Relaxed structures from a DFT study of the aqueous equilibrium [B(OH)4]⁻ + C6H6O2 ⇌ [B(C6H4O2)(OH)2]⁻ + 2 H2O; ligand, in any protonation state: catecholate

They can include metastable forms and fragments. Learned potentials proposed many of the starting structures.

A dissolved species (1 B, 6 C, 6 H and 4 O atoms, charge -1, singlet), relaxed in B3LYP-D4 in a continuum of water:
17
pbc="F F F"
B 2.125 -0.081 -0.397
O 1.182 1.124 -0.338
C -0.051 0.674 -0.018
C -1.214 1.411 0.166
C -2.396 0.713 0.492
C -2.395 -0.678 0.624
C -1.212 -1.423 0.436
C -0.051 -0.731 0.117
O 1.185 -1.234 -0.106
H -1.208 2.498 0.059
H -3.323 1.273 0.641
H -3.321 -1.201 0.877
H -1.203 -2.511 0.538
O 3.13 -0.045 0.643
O 2.754 -0.176 -1.698
H 3.896 0.478 0.368
H 2.101 -0.091 -2.406

A dissolved species (1 B, 6 C, 8 H and 5 O atoms, charge -1, singlet), relaxed in B3LYP-D4 in a continuum of water:
20
pbc="F F F"
B 1.501 1.67 0.162
O 0.816 0.655 1.042
C -0.136 -0.2 0.585
C -1.439 -0.126 1.098
C -2.431 -1.03 0.706
C -2.125 -2.029 -0.223
C -0.834 -2.113 -0.754
C 0.164 -1.21 -0.365
O 1.411 -1.35 -0.893
H -1.655 0.659 1.828
H -3.437 -0.951 1.126
H -2.888 -2.744 -0.541
H -0.577 -2.885 -1.483
O 2.082 2.693 1.018
O 0.567 2.283 -0.784
O 2.601 0.941 -0.525
H 1.948 -0.513 -0.761
H 1.388 3.21 1.45
H 0.157 1.626 -1.364
H 2.888 1.414 -1.319

A dissolved species (1 B, 6 C, 6 H and 4 O atoms, charge -1, singlet), relaxed in B3LYP-D4 in a continuum of water:
17
pbc="F F F"
B 0.305 -2.01 0.496
O 1.138 -1.119 -0.407
C 0.56 0.103 -0.432
C 0.964 1.23 -1.138
C 0.198 2.406 -1.002
C -0.933 2.436 -0.182
C -1.34 1.29 0.532
C -0.584 0.133 0.394
O -0.788 -1.072 0.974
H 1.85 1.199 -1.776
H 0.497 3.305 -1.548
H -1.513 3.358 -0.089
H -2.224 1.304 1.174
O 1.173 -2.461 1.569
O -0.346 -3.091 -0.221
H 0.772 -3.195 2.054
H 0.272 -3.814 -0.398

A dissolved species (1 B, 6 C, 8 H and 5 O atoms, charge -1, singlet), relaxed in B3LYP-D4 in a continuum of water:
20
pbc="F F F"
B 1.296 -1.509 0.957
O -1.818 -1.064 0.4
C -1.279 0.032 -0.202
C -2.117 1.119 -0.48
C -1.627 2.262 -1.119
C -0.28 2.327 -1.486
C 0.562 1.244 -1.211
C 0.087 0.086 -0.58
O 0.928 -0.966 -0.399
H -3.167 1.051 -0.184
H -2.3 3.098 -1.325
H 0.119 3.215 -1.983
H 1.618 1.272 -1.495
O 1.413 -0.464 1.963
O 0.184 -2.419 1.345
O 2.57 -2.212 0.815
H 0.206 -2.619 2.291
H 2.188 0.09 1.793
H 2.515 -2.887 0.124
H -1.097 -1.656 0.775

A dissolved species with 12 outer waters (1 B, 6 C, 30 H and 16 O atoms, charge -1, singlet), relaxed in B3LYP-D4 in a continuum of water:
53
pbc="F F F"
B 0.048 0.705 1.127
O -0.936 1.866 0.954
C -2.19 1.383 1.125
C -3.397 2.046 0.95
C -4.584 1.324 1.189
C -4.544 -0.014 1.591
C -3.315 -0.681 1.769
C -2.151 0.036 1.531
O -0.868 -0.392 1.639
H -3.419 3.092 0.636
H -5.548 1.823 1.057
H -5.477 -0.555 1.771
H -3.273 -1.726 2.085
O 1.063 1.001 2.098
O 0.637 0.345 -0.15
H 1.939 1.182 1.694
H -0.037 0.108 -0.83
O 2.389 -2.867 1.881
H 2.223 -2.248 2.641
H 2.938 -3.586 2.228
O 1.828 2.087 -1.836
H 1.499 1.488 -1.116
H 2.703 2.386 -1.546
O -1.023 -0.239 -2.272
H -1.642 0.518 -2.406
H -0.285 -0.088 -2.911
O -2.547 2.04 -2.565
H -2.605 2.311 -3.494
H -1.857 2.63 -2.165
O 1.719 -1.038 3.757
H 1.457 -0.273 3.176
H 2.445 -0.702 4.303
O -0.263 -3 0.977
H 0.674 -3.079 1.262
H -0.508 -2.08 1.229
O 2.104 -2.291 -2.606
H 1.205 -2.595 -2.333
H 2.492 -1.938 -1.771
O 1.292 0.103 -3.773
H 1.66 -0.736 -3.405
H 1.623 0.81 -3.176
O 2.9 -1.114 -0.202
H 2.026 -0.642 -0.186
H 2.823 -1.791 0.508
O -0.48 -2.937 -1.766
H -0.837 -2.039 -1.934
H -0.396 -2.986 -0.781
O -0.603 3.46 -1.258
H -0.719 2.948 -0.422
H 0.27 3.155 -1.583
O 3.658 1.265 1.01
H 4.313 1.149 1.713
H 3.575 0.378 0.585
